Relaxed structures from a DFT study of an adatom of S on free-standing monolayer GaS

They can include metastable forms and reference structures, such as a clean host or a free molecule. Learned potentials proposed many of the starting structures, and made any amorphous part.

A slab (Ga72S73, charge -1, net moment 1 μB), relaxed in HSE06:
145
Lattice="21.5908 0 0 -10.7954 18.6982 0 0 0 21" pbc="T T F"
S 18.009 2.082 7.149
S 5.402 17.643 7.149
S -0.015 2.082 7.151
S 3.592 2.074 7.159
S 7.195 2.076 7.156
S 10.798 2.076 7.156
S 14.401 2.073 7.158
S -1.799 5.197 7.17
S 1.797 5.19 7.163
S 5.395 5.193 7.157
S 8.996 5.194 7.155
S 12.597 5.193 7.156
S 16.196 5.19 7.162
S -3.599 8.311 7.158
S 0 8.311 7.159
S 3.597 8.311 7.158
S 7.197 8.313 7.157
S 10.796 8.313 7.156
S 14.396 8.311 7.157
S -5.397 11.426 7.159
S -1.799 11.427 7.166
S 1.799 11.426 7.159
S 5.4 11.431 7.162
S 8.996 11.434 7.158
S 12.593 11.431 7.163
S -7.195 14.542 7.17
S -3.598 14.543 7.159
S -0.001 14.543 7.159
S 3.596 14.541 7.17
S 7.186 14.554 7.151
S 10.807 14.555 7.15
S -9.001 17.644 7.15
S -5.402 17.659 7.163
S -1.799 17.657 7.157
S 1.804 17.659 7.162
S 8.995 17.66 7.197
Ga 17.971 0.012 8.25
Ga 1.783 3.096 8.231
Ga 5.39 3.112 8.221
Ga 8.996 3.113 8.219
Ga 12.603 3.111 8.221
Ga 16.21 3.095 8.23
Ga 19.791 3.111 8.238
Ga -3.599 6.233 8.229
Ga 0 6.233 8.23
Ga 3.592 6.231 8.223
Ga 7.195 6.234 8.22
Ga 10.798 6.234 8.219
Ga 14.4 6.231 8.223
Ga -5.397 9.35 8.225
Ga -1.799 9.345 8.227
Ga 1.798 9.35 8.225
Ga 5.396 9.355 8.223
Ga 8.996 9.358 8.221
Ga 12.597 9.355 8.223
Ga -7.197 12.465 8.23
Ga -3.602 12.468 8.227
Ga 0.003 12.468 8.227
Ga 3.598 12.465 8.23
Ga 7.206 12.489 8.231
Ga 10.786 12.49 8.23
Ga -5.397 15.582 8.23
Ga -1.799 15.581 8.225
Ga 1.799 15.582 8.229
Ga 5.402 15.584 8.237
Ga 12.59 15.585 8.238
Ga -7.223 18.694 8.23
Ga -3.603 18.694 8.223
Ga 0.005 18.693 8.223
Ga 3.626 18.694 8.23
Ga 0.018 0.01 8.25
Ga 8.996 15.561 8.25
Ga 0.028 0.017 10.704
Ga 17.963 0.017 10.702
Ga 1.783 3.094 10.687
Ga 5.391 3.112 10.683
Ga 8.996 3.114 10.68
Ga 12.602 3.112 10.682
Ga 16.211 3.093 10.686
Ga 19.792 3.1 10.705
Ga -3.599 6.231 10.689
Ga 0.001 6.231 10.689
Ga 3.592 6.232 10.684
Ga 7.195 6.234 10.68
Ga 10.798 6.234 10.68
Ga 14.401 6.232 10.683
Ga -5.397 9.35 10.687
Ga -1.8 9.345 10.688
Ga 1.798 9.35 10.687
Ga 5.395 9.355 10.684
Ga 8.996 9.357 10.682
Ga 12.597 9.355 10.684
Ga -7.199 12.466 10.689
Ga -3.602 12.468 10.688
Ga 0.003 12.468 10.688
Ga 3.6 12.466 10.689
Ga 7.208 12.491 10.687
Ga 10.784 12.491 10.687
Ga 8.996 15.549 10.704
Ga -5.399 15.583 10.689
Ga -1.799 15.581 10.687
Ga 1.8 15.583 10.689
Ga 5.412 15.59 10.705
Ga 12.58 15.59 10.705
Ga -7.225 18.695 10.687
Ga -3.602 18.693 10.684
Ga 0.004 18.693 10.683
Ga 3.628 18.695 10.686
S 7.197 2.078 11.744
S 10.796 2.078 11.744
S 14.395 2.077 11.749
S 1.801 5.193 11.749
S 5.398 5.194 11.744
S 8.996 5.194 11.743
S 12.595 5.194 11.744
S 16.191 5.193 11.748
S 3.598 8.31 11.749
S 7.197 8.31 11.744
S 10.795 8.31 11.744
S 14.394 8.31 11.749
S -1.799 11.427 11.747
S 5.399 11.426 11.749
S 12.592 11.425 11.748
S -5.398 17.662 11.748
S -1.799 17.66 11.749
S 1.8 17.662 11.748
S 0 2.087 11.784
S 3.597 2.077 11.75
S 17.993 2.086 11.784
S -1.799 5.199 11.751
S -3.599 8.312 11.754
S 0 8.312 11.754
S -5.397 11.426 11.754
S 1.798 11.426 11.754
S 8.996 11.428 11.75
S -7.193 14.541 11.751
S -3.597 14.543 11.754
S -0.002 14.543 11.754
S 3.594 14.541 11.751
S 7.189 14.538 11.783
S 10.803 14.539 11.784
S -8.989 17.655 11.784
S 5.39 17.655 11.784
S 8.997 17.659 11.864
S 9.001 17.658 13.851

A slab (Ga72S73, charge -2), relaxed in HSE06:
145
Lattice="21.5908 0 0 -10.7954 18.6982 0 0 0 21" pbc="T T F"
S -0.002 2.081 6.562
S 3.579 2.066 6.638
S 7.188 2.076 6.603
S 10.793 2.076 6.603
S 14.398 2.076 6.603
S 18.008 2.067 6.635
S -1.805 5.192 6.626
S 1.801 5.192 6.626
S 5.392 5.187 6.603
S 8.993 5.192 6.601
S 12.593 5.192 6.6
S 16.194 5.187 6.603
S -3.6 8.311 6.597
S -0.002 8.311 6.6
S 3.596 8.311 6.598
S 7.194 8.31 6.603
S 10.793 8.31 6.6
S 14.392 8.31 6.603
S -5.398 11.425 6.597
S -1.801 11.426 6.601
S 1.797 11.426 6.601
S 5.394 11.425 6.598
S 8.997 11.431 6.603
S 12.59 11.432 6.603
S -7.202 14.54 6.626
S -3.599 14.541 6.6
S -0.002 14.542 6.601
S 3.596 14.541 6.601
S 7.198 14.539 6.626
S 10.794 14.563 6.636
S -8.995 17.657 6.564
S -5.399 17.662 6.626
S -1.8 17.657 6.598
S 1.796 17.657 6.597
S 5.395 17.662 6.626
S 8.99 17.656 6.56
Ga -1.725 3.071 7.678
Ga 1.722 3.071 7.678
Ga 5.368 3.099 7.675
Ga 8.984 3.109 7.666
Ga 12.602 3.109 7.665
Ga 16.219 3.099 7.675
Ga -3.593 6.227 7.672
Ga -0.002 6.223 7.678
Ga 3.589 6.227 7.673
Ga 7.185 6.226 7.666
Ga 10.793 6.232 7.664
Ga 14.402 6.226 7.665
Ga -1.8 9.344 7.666
Ga 1.795 9.344 7.666
Ga -5.394 9.351 7.665
Ga 5.39 9.351 7.665
Ga 8.994 9.36 7.666
Ga 12.593 9.36 7.665
Ga -7.199 12.474 7.672
Ga -3.603 12.468 7.666
Ga -0.002 12.464 7.665
Ga 3.6 12.468 7.666
Ga 7.195 12.473 7.673
Ga 10.793 12.497 7.675
Ga -5.407 15.585 7.678
Ga -1.806 15.581 7.666
Ga 1.802 15.582 7.666
Ga 5.404 15.585 7.679
Ga -8.998 15.669 7.679
Ga 8.995 15.668 7.677
Ga -7.275 18.654 7.679
Ga -3.609 18.693 7.673
Ga -0.002 18.69 7.665
Ga 3.604 18.693 7.672
Ga 7.271 18.654 7.676
Ga 21.586 -0.001 8.171
Ga 5.376 3.104 10.133
Ga 8.986 3.109 10.126
Ga 12.601 3.109 10.126
Ga 16.211 3.104 10.133
Ga -3.591 6.227 10.128
Ga -0.002 6.217 10.138
Ga 3.587 6.227 10.129
Ga 7.185 6.227 10.126
Ga 10.793 6.232 10.124
Ga 14.401 6.227 10.125
Ga -1.799 9.343 10.128
Ga 1.795 9.343 10.128
Ga -5.394 9.352 10.125
Ga 5.389 9.352 10.126
Ga 8.993 9.359 10.126
Ga 12.593 9.358 10.126
Ga -7.198 12.475 10.129
Ga -3.604 12.469 10.128
Ga -0.002 12.464 10.126
Ga 3.6 12.469 10.129
Ga 7.194 12.475 10.129
Ga 10.793 12.487 10.133
Ga -5.412 15.588 10.139
Ga -1.806 15.581 10.128
Ga 1.803 15.581 10.129
Ga 5.409 15.589 10.139
Ga -3.609 18.691 10.129
Ga -0.002 18.69 10.126
Ga 3.605 18.691 10.129
Ga -1.752 3.052 10.154
Ga 1.748 3.052 10.154
Ga -9.028 15.655 10.155
Ga 9.024 15.655 10.153
Ga -7.278 18.686 10.155
Ga 7.274 18.686 10.152
S 3.598 2.077 11.207
S 7.197 2.076 11.194
S 10.794 2.075 11.185
S 14.391 2.077 11.194
S 17.989 2.077 11.206
S -1.813 5.198 11.183
S 1.808 5.198 11.184
S 5.396 5.194 11.194
S 8.995 5.193 11.187
S 12.592 5.193 11.186
S 16.19 5.194 11.193
S -3.602 8.314 11.193
S -0.002 8.315 11.195
S 3.597 8.314 11.193
S 7.194 8.31 11.185
S 10.793 8.309 11.187
S 14.393 8.31 11.185
S -5.396 11.422 11.193
S -1.8 11.426 11.188
S 1.796 11.426 11.188
S 5.392 11.422 11.194
S 8.994 11.424 11.194
S 12.593 11.424 11.194
S -7.199 14.529 11.184
S -3.595 14.539 11.196
S -0.002 14.541 11.188
S 3.592 14.54 11.195
S 7.196 14.53 11.184
S 10.793 14.541 11.206
S -5.389 17.665 11.184
S -1.796 17.656 11.193
S 1.792 17.657 11.193
S 5.386 17.666 11.183
S -0.002 2.225 11.389
S -8.869 17.584 11.39
S 8.865 17.584 11.387
Ga -0.002 -0.001 12.357
S 21.582 -0.002 14.44

A slab (Ga72S73, charge -2), relaxed in HSE06:
145
Lattice="21.5908 0 0 -10.7954 18.6982 0 0 0 21" pbc="T T F"
S 7.202 2.073 7.495
S 10.806 2.078 7.467
S 14.403 2.075 7.467
S 17.994 2.057 7.467
S -1.778 5.212 7.501
S 5.381 5.19 7.505
S 8.995 5.195 7.478
S 12.607 5.197 7.466
S 16.217 5.199 7.486
S -3.602 8.327 7.499
S -0.007 8.313 7.521
S 3.58 8.293 7.504
S 7.193 8.308 7.474
S 10.8 8.316 7.468
S 14.399 8.32 7.475
S -1.813 11.446 7.49
S 1.787 11.427 7.491
S 5.384 11.417 7.466
S 9.002 11.434 7.481
S 12.596 11.444 7.495
S -5.412 11.457 7.494
S 3.593 14.544 7.485
S 7.19 14.542 7.475
S -7.226 14.592 7.549
S -3.623 14.569 7.512
S -0.014 14.551 7.488
S 10.811 14.565 7.524
S -1.82 17.669 7.507
S 1.792 17.659 7.474
S 5.402 17.652 7.49
S -5.438 17.687 7.569
S 3.568 2.096 7.677
S 1.768 5.139 7.652
S 9.049 17.694 7.698
S -0.001 2.088 7.759
S -9.071 17.74 7.762
Ga 10.792 0.007 8.545
Ga 14.398 0.002 8.54
Ga 9.003 3.11 8.544
Ga 12.614 3.113 8.531
Ga 16.231 3.1 8.542
Ga 10.803 6.229 8.531
Ga 14.418 6.229 8.536
Ga 5.383 9.335 8.542
Ga 8.993 9.346 8.534
Ga 12.6 9.354 8.541
Ga 3.592 12.462 8.543
Ga 7.184 12.46 8.532
Ga 1.792 15.588 8.545
Ga 7.177 0.017 8.601
Ga 17.969 0.033 8.608
Ga 5.42 3.123 8.622
Ga -3.558 6.225 8.57
Ga -0.025 6.23 8.645
Ga 3.577 6.209 8.607
Ga 7.18 6.224 8.551
Ga 1.789 9.344 8.573
Ga -5.398 9.366 8.551
Ga -1.803 9.361 8.565
Ga -7.207 12.498 8.574
Ga -3.609 12.486 8.562
Ga -0.01 12.472 8.554
Ga 10.795 12.483 8.565
Ga -5.414 15.614 8.614
Ga -1.811 15.594 8.566
Ga 5.399 15.586 8.556
Ga 8.987 15.557 8.59
Ga 12.571 15.617 8.672
Ga 3.596 0.036 8.751
Ga 19.704 3.161 8.757
Ga -0.044 0.115 8.942
Ga 1.794 3.1 8.96
Ga 10.804 0.008 11.006
Ga 14.389 0.004 11.003
Ga 9.044 3.109 11.002
Ga 12.643 3.112 10.99
Ga 16.29 3.09 11.002
Ga -3.562 6.226 11.034
Ga 7.188 6.224 11.012
Ga 10.81 6.228 10.99
Ga 14.423 6.223 10.995
Ga 5.384 9.335 11.002
Ga 8.995 9.338 10.994
Ga 12.602 9.344 11.001
Ga -5.399 9.367 11.009
Ga -1.817 9.385 11.026
Ga 1.796 9.361 11.035
Ga 7.162 12.421 10.992
Ga -7.2 12.484 11.034
Ga -3.607 12.487 11.022
Ga -0.007 12.477 11.016
Ga 3.592 12.464 11.004
Ga 10.794 12.463 11.027
Ga 8.932 15.45 11.027
Ga -1.801 15.591 11.027
Ga 1.793 15.589 11.006
Ga 5.389 15.578 11.02
Ga 7.202 0.016 11.07
Ga 17.953 0.022 11.066
Ga 5.459 3.097 11.071
Ga 3.587 6.219 11.06
Ga -0.037 6.303 11.116
Ga -9.006 15.601 11.126
Ga -5.398 15.606 11.075
Ga 3.628 0.087 11.206
Ga -1.414 3.12 11.23
Ga 1.207 3.199 11.442
Ga 10.666 18.638 11.475
S 7.313 2.089 12.118
S 10.852 2.084 12.066
S 14.426 2.08 12.054
S 18.039 2.088 12.097
S 5.427 5.214 12.109
S 9.02 5.199 12.055
S 12.611 5.195 12.052
S 16.201 5.187 12.061
S -3.619 8.35 12.078
S 3.607 8.34 12.092
S 7.203 8.315 12.062
S 10.8 8.306 12.058
S 14.396 8.307 12.064
S -0.024 8.416 12.124
S -5.403 11.439 12.086
S 5.376 11.403 12.07
S 8.982 11.407 12.06
S 12.594 11.412 12.081
S -1.811 11.465 12.089
S 1.796 11.453 12.081
S 7.126 14.445 12.098
S -7.186 14.526 12.139
S -3.585 14.545 12.104
S 3.581 14.538 12.069
S 10.767 14.5 12.137
S 0.003 14.552 12.081
S 8.776 17.424 12.144
S 5.341 17.642 12.095
S -1.769 17.661 12.09
S 1.794 17.66 12.07
S 3.804 2.107 12.192
S -1.827 5.298 12.197
S 1.783 5.382 12.199
S -5.339 17.637 12.173
S -8.948 17.617 12.252
S -0.641 1.277 13.267
S 1.162 2.176 13.534

A slab (Ga72S73, charge +2), relaxed in r2SCAN+rVV10:
145
Lattice="21.4627 0 0 -10.7314 18.5873 0 0 0 21" pbc="T T F"
S 7.076 14.37 7.273
S 10.773 14.391 7.309
S 5.242 17.533 7.257
S 8.817 17.492 7.308
S 14.279 2.082 7.442
S 17.875 2.157 7.366
S 5.332 11.305 7.436
S 8.931 11.318 7.425
S 3.526 14.427 7.404
S 1.728 17.554 7.438
S 10.697 2.068 7.482
S -1.783 5.158 7.532
S 8.92 5.151 7.502
S 12.503 5.168 7.469
S 16.084 5.191 7.468
S -0.004 8.226 7.528
S 3.551 8.213 7.514
S 7.134 8.227 7.482
S 10.725 8.245 7.464
S -3.574 8.263 7.485
S 14.307 8.259 7.468
S -1.797 11.349 7.492
S 1.763 11.328 7.472
S 12.538 11.337 7.462
S -5.357 11.352 7.478
S -7.127 14.449 7.461
S -0.035 14.448 7.469
S -3.6 14.466 7.526
S -1.832 17.558 7.511
S 3.533 2.05 7.625
S 7.114 2.059 7.565
S 1.759 5.081 7.623
S 5.339 5.132 7.556
S -5.423 17.563 7.572
S -0.049 1.973 7.836
S -9.043 17.557 7.875
Ga 17.708 0.039 8.255
Ga 8.892 15.342 8.25
Ga 5.334 15.479 8.385
Ga 12.49 3.108 8.538
Ga 16.062 3.123 8.502
Ga 14.285 6.203 8.548
Ga 8.932 9.261 8.533
Ga 12.514 9.269 8.541
Ga 7.123 12.349 8.463
Ga 10.721 12.347 8.476
Ga -7.14 12.369 8.546
Ga 3.557 12.37 8.51
Ga 12.507 15.323 8.527
Ga 1.761 15.484 8.51
Ga 3.528 18.583 8.467
Ga 10.705 0.007 8.556
Ga 8.935 3.101 8.592
Ga 19.564 3.143 8.636
Ga -0.015 6.193 8.644
Ga 3.569 6.181 8.633
Ga 7.148 6.185 8.592
Ga 10.719 6.189 8.557
Ga 17.864 6.215 8.564
Ga -1.794 9.29 8.579
Ga 1.78 9.283 8.583
Ga 5.351 9.263 8.556
Ga 16.091 9.286 8.554
Ga -3.577 12.381 8.572
Ga -0.008 12.385 8.555
Ga -5.376 15.48 8.613
Ga -1.793 15.489 8.579
Ga 10.439 18.432 8.557
Ga -3.586 18.583 8.627
Ga 3.624 0.036 8.728
Ga 5.361 3.101 8.665
Ga 1.813 3.078 8.776
Ga 17.735 0.158 10.668
Ga 9.011 15.309 10.67
Ga 5.396 15.513 10.827
S 9.36 17.851 10.784
Ga 14.333 0.003 10.915
Ga 3.592 12.406 10.946
Ga 7.167 12.411 10.909
Ga 10.727 12.354 10.928
Ga 12.556 15.227 10.938
Ga 1.81 15.496 10.947
Ga 10.77 0.009 10.995
Ga 8.967 3.11 11.031
Ga 12.511 3.107 10.977
Ga 16.064 3.127 10.953
Ga 7.172 6.211 11.032
Ga 10.731 6.198 10.998
Ga 14.289 6.203 10.987
Ga 17.856 6.241 11.003
Ga -1.788 9.308 11.018
Ga 1.8 9.317 11.022
Ga 5.383 9.317 10.995
Ga 8.943 9.284 10.972
Ga 12.514 9.277 10.979
Ga 16.09 9.293 10.993
Ga -7.126 12.356 10.993
Ga -3.564 12.383 11.01
Ga 0.016 12.4 10.994
Ga -1.757 15.49 11.017
Ga 7.231 -0.001 11.071
Ga 5.41 3.136 11.113
Ga 19.581 3.197 11.065
Ga -0.005 6.229 11.08
Ga 3.605 6.242 11.071
Ga -5.345 15.48 11.057
Ga 3.843 0.117 11.15
Ga 1.879 3.159 11.201
S -8.829 17.495 11.767
S 7.229 14.561 11.915
S 5.484 17.565 11.928
S 17.856 2.005 12.037
S 14.317 2.05 12.016
S 5.4 11.415 12.027
S 8.936 11.381 12.01
S 12.505 11.366 12.035
S 3.65 14.498 11.973
S 10.68 14.475 12.019
S 1.855 17.557 12.029
S 7.196 2.068 12.141
S 10.758 2.064 12.085
S -1.84 5.23 12.141
S 8.958 5.174 12.101
S 12.52 5.16 12.069
S 16.084 5.159 12.06
S -3.591 8.284 12.089
S 0.005 8.299 12.116
S 3.601 8.315 12.109
S 7.165 8.288 12.081
S 10.727 8.271 12.065
S 14.3 8.264 12.068
S -5.359 11.348 12.084
S -1.771 11.373 12.086
S 1.82 11.395 12.067
S -7.138 14.41 12.133
S -3.553 14.448 12.095
S 0.046 14.466 12.067
S -1.715 17.548 12.11
S 1.812 5.24 12.188
S 5.39 5.202 12.152
S -5.255 17.525 12.212
S 3.633 2.094 12.294
Ga -0.082 0.201 12.385
S -0.053 2.398 12.369
S -9.579 17.574 13.743

A slab (Ga72S73, charge +2), relaxed in rev-vdW-DF2:
145
Lattice="21.6599 0 0 -10.83 18.7581 0 0 0 21" pbc="T T F"
S 5.29 17.693 7.236
S 18.04 2.18 7.344
S 7.142 14.5 7.254
S 10.872 14.519 7.286
S 8.905 17.656 7.281
S 14.409 2.101 7.419
S 12.617 5.214 7.447
S 16.231 5.238 7.445
S 10.823 8.319 7.443
S 14.438 8.334 7.446
S 5.382 11.408 7.417
S 9.013 11.419 7.403
S 12.653 11.439 7.439
S -7.19 14.579 7.439
S -0.034 14.58 7.45
S 3.56 14.559 7.384
S 1.745 17.716 7.418
S 7.18 2.077 7.544
S 10.795 2.086 7.461
S -1.799 5.205 7.512
S 5.389 5.179 7.536
S 9.002 5.197 7.481
S -3.607 8.339 7.464
S -0.003 8.301 7.507
S 3.585 8.287 7.494
S 7.2 8.301 7.462
S 1.781 11.432 7.452
S -5.406 11.456 7.457
S -1.812 11.453 7.472
S -3.632 14.599 7.505
S -1.849 17.719 7.491
S 3.566 2.069 7.606
S 1.776 5.126 7.605
S -5.471 17.724 7.552
S -0.049 1.996 7.802
S -9.12 17.716 7.841
Ga 17.873 0.039 8.242
Ga 8.976 15.486 8.239
Ga 5.383 15.62 8.384
Ga 12.604 3.136 8.535
Ga 16.207 3.152 8.497
Ga 14.416 6.26 8.544
Ga 9.015 9.344 8.531
Ga 12.629 9.353 8.538
Ga 16.239 9.371 8.55
Ga -7.206 12.479 8.542
Ga 3.591 12.483 8.509
Ga 7.19 12.459 8.462
Ga 10.82 12.456 8.473
Ga 12.623 15.463 8.517
Ga 1.779 15.626 8.508
Ga 10.545 18.607 8.546
Ga 3.561 18.755 8.464
Ga 10.804 0.007 8.554
Ga 9.017 3.129 8.59
Ga 19.747 3.171 8.632
Ga 3.604 6.236 8.632
Ga 7.215 6.24 8.59
Ga 10.817 6.245 8.554
Ga -0.015 6.25 8.642
Ga 18.027 6.271 8.56
Ga 5.401 9.346 8.554
Ga -1.81 9.375 8.576
Ga 1.797 9.367 8.582
Ga -3.61 12.494 8.569
Ga -0.007 12.498 8.553
Ga -5.425 15.622 8.61
Ga -1.809 15.63 8.577
Ga -3.617 18.754 8.626
Ga 3.659 0.035 8.726
Ga 5.412 3.129 8.663
Ga 1.828 3.104 8.774
Ga 17.895 0.163 10.677
Ga 9.097 15.442 10.684
Ga 5.447 15.655 10.848
S 9.453 18.024 10.789
Ga 14.465 0.004 10.935
Ga 7.235 12.521 10.931
Ga 10.827 12.463 10.948
Ga 10.869 0.009 11.015
Ga 12.625 3.136 10.996
Ga 16.209 3.158 10.971
Ga 10.83 6.254 11.018
Ga 14.42 6.26 11.006
Ga 18.019 6.298 11.022
Ga -1.804 9.393 11.038
Ga 1.817 9.402 11.043
Ga 5.433 9.4 11.016
Ga 9.026 9.367 10.992
Ga 12.629 9.36 10.998
Ga 16.238 9.377 11.012
Ga -7.192 12.467 11.012
Ga -3.596 12.496 11.03
Ga 0.017 12.513 11.015
Ga 3.626 12.52 10.968
Ga 12.672 15.36 10.951
Ga -1.773 15.631 11.037
Ga 1.828 15.638 10.968
Ga 7.298 -0.001 11.092
Ga 9.05 3.138 11.051
Ga 5.462 3.165 11.133
Ga 19.761 3.228 11.085
Ga -0.005 6.287 11.1
Ga 3.639 6.297 11.092
Ga 7.239 6.267 11.052
Ga -5.396 15.621 11.077
Ga 3.88 0.118 11.172
Ga 1.895 3.183 11.224
S -8.922 17.66 11.767
S 9.02 11.482 12.05
S 3.686 14.632 12.012
S 7.298 14.693 11.953
S 5.537 17.727 11.964
S 18.018 2.025 12.071
S 10.857 2.083 12.122
S 14.448 2.07 12.054
S 9.041 5.221 12.139
S 12.635 5.207 12.106
S 16.231 5.208 12.097
S 10.826 8.345 12.103
S 14.432 8.338 12.105
S -3.624 8.36 12.126
S 3.634 8.389 12.148
S 7.232 8.363 12.119
S -5.408 11.451 12.12
S -1.787 11.476 12.123
S 1.838 11.499 12.105
S 5.451 11.518 12.066
S 12.621 11.467 12.073
S -3.585 14.58 12.132
S 0.047 14.598 12.104
S 10.78 14.604 12.055
S -1.731 17.709 12.148
S 1.873 17.718 12.068
S 7.263 2.087 12.181
S 5.441 5.249 12.192
S -1.858 5.281 12.177
S 1.828 5.285 12.225
S 0.005 8.375 12.155
S -7.205 14.54 12.168
S 3.669 2.114 12.334
S -5.304 17.685 12.251
Ga -0.111 0.218 12.436
S -0.06 2.44 12.427
S -9.669 17.728 13.764

A slab (Ga72S73, charge +1, net moment 1 μB), relaxed in rev-vdW-DF2:
145
Lattice="21.6599 0 0 -10.83 18.7581 0 0 0 21" pbc="T T F"
S 0.002 2.1 7.29
S 3.611 2.085 7.307
S 7.22 2.084 7.305
S 10.828 2.085 7.302
S 14.437 2.087 7.303
S 18.045 2.105 7.276
S -1.804 5.212 7.309
S 1.806 5.211 7.306
S 5.415 5.211 7.305
S 9.025 5.211 7.308
S 12.635 5.212 7.302
S 16.242 5.217 7.299
S -3.61 8.338 7.307
S 0.001 8.336 7.305
S 3.609 8.335 7.3
S 7.22 8.335 7.303
S 10.831 8.336 7.303
S 14.44 8.338 7.3
S -5.414 11.464 7.307
S -1.805 11.463 7.309
S 1.805 11.462 7.307
S 5.415 11.458 7.307
S 9.026 11.459 7.303
S 12.639 11.458 7.299
S -7.219 14.59 7.308
S -3.61 14.591 7.305
S -0.002 14.59 7.308
S 3.611 14.59 7.318
S 7.207 14.575 7.275
S 10.845 14.576 7.277
S -9.011 17.71 7.291
S -5.414 17.717 7.305
S -1.807 17.716 7.3
S 1.799 17.719 7.306
S 5.395 17.712 7.274
S 9.017 17.712 7.307
Ga 0.013 0.008 8.318
Ga 18.016 0.02 8.325
Ga 9.025 15.595 8.325
Ga 3.623 0.005 8.396
Ga 7.224 0.001 8.396
Ga 10.821 0.004 8.395
Ga 14.429 0.006 8.39
Ga 1.816 3.135 8.397
Ga 5.421 3.13 8.397
Ga 9.025 3.126 8.395
Ga 12.628 3.131 8.394
Ga 16.235 3.139 8.388
Ga 19.849 3.131 8.387
Ga 0.004 6.257 8.398
Ga 3.613 6.256 8.397
Ga 7.22 6.253 8.395
Ga 10.831 6.253 8.394
Ga 14.436 6.257 8.394
Ga 18.045 6.256 8.395
Ga -1.804 9.378 8.396
Ga 1.807 9.375 8.397
Ga 5.414 9.37 8.395
Ga 9.025 9.371 8.394
Ga 12.637 9.374 8.394
Ga 16.243 9.378 8.396
Ga -3.61 12.507 8.396
Ga 0 12.505 8.396
Ga 3.61 12.497 8.395
Ga 7.22 12.494 8.39
Ga 10.836 12.491 8.389
Ga 14.44 12.5 8.395
Ga -5.41 15.633 8.398
Ga -1.807 15.636 8.397
Ga 1.798 15.636 8.395
Ga 5.419 15.635 8.382
Ga 12.637 15.625 8.387
Ga 0.161 0.092 10.784
Ga 17.904 0.102 10.779
Ga -1.809 3.129 10.849
Ga 9.042 15.454 10.78
Ga -9.024 15.627 10.849
Ga 5.424 15.637 10.845
Ga 3.636 0.006 10.86
Ga 7.227 0.002 10.857
Ga 10.821 0.005 10.856
Ga 14.421 0.008 10.855
Ga 1.823 3.144 10.86
Ga 5.423 3.131 10.858
Ga 9.026 3.127 10.857
Ga 12.627 3.132 10.855
Ga 16.229 3.148 10.852
Ga -3.613 6.255 10.855
Ga 0.003 6.257 10.858
Ga 3.615 6.258 10.858
Ga 7.22 6.253 10.857
Ga 10.831 6.253 10.856
Ga 14.435 6.258 10.855
Ga -1.804 9.379 10.858
Ga 1.808 9.376 10.858
Ga 5.414 9.369 10.856
Ga 9.026 9.37 10.855
Ga 12.637 9.372 10.855
Ga 16.243 9.378 10.857
Ga -7.219 12.502 10.855
Ga -3.61 12.507 10.858
Ga 0 12.505 10.857
Ga 3.611 12.5 10.856
Ga 7.217 12.485 10.856
Ga 10.841 12.48 10.853
Ga -5.41 15.632 10.857
Ga -1.806 15.636 10.857
Ga 1.801 15.636 10.856
S 9.002 17.705 11.718
S 7.222 2.084 11.949
S 10.829 2.085 11.949
S 14.437 2.089 11.945
S -1.805 5.204 11.942
S 5.416 5.212 11.949
S 9.025 5.211 11.943
S 12.635 5.212 11.948
S -3.609 8.336 11.946
S 7.221 8.336 11.949
S 10.831 8.336 11.948
S -5.415 11.464 11.946
S -1.804 11.464 11.946
S 1.807 11.464 11.946
S 5.415 11.458 11.947
S 9.028 11.459 11.945
S -7.225 14.593 11.943
S 0.002 14.591 11.946
S 3.621 14.596 11.931
S 1.8 17.719 11.946
S 0.004 2.091 11.958
S 3.615 2.087 11.952
S 18.042 2.096 11.957
S 1.808 5.216 11.953
S 16.241 5.217 11.95
S 0.001 8.337 11.95
S 3.611 8.337 11.954
S 14.44 8.337 11.951
S 12.639 11.457 11.951
S -3.61 14.591 11.95
S 7.225 14.584 11.951
S 10.837 14.577 11.958
S -9.016 17.716 11.958
S -5.409 17.716 11.954
S -1.805 17.717 11.954
S 5.412 17.724 11.951
S 9.049 17.729 13.726
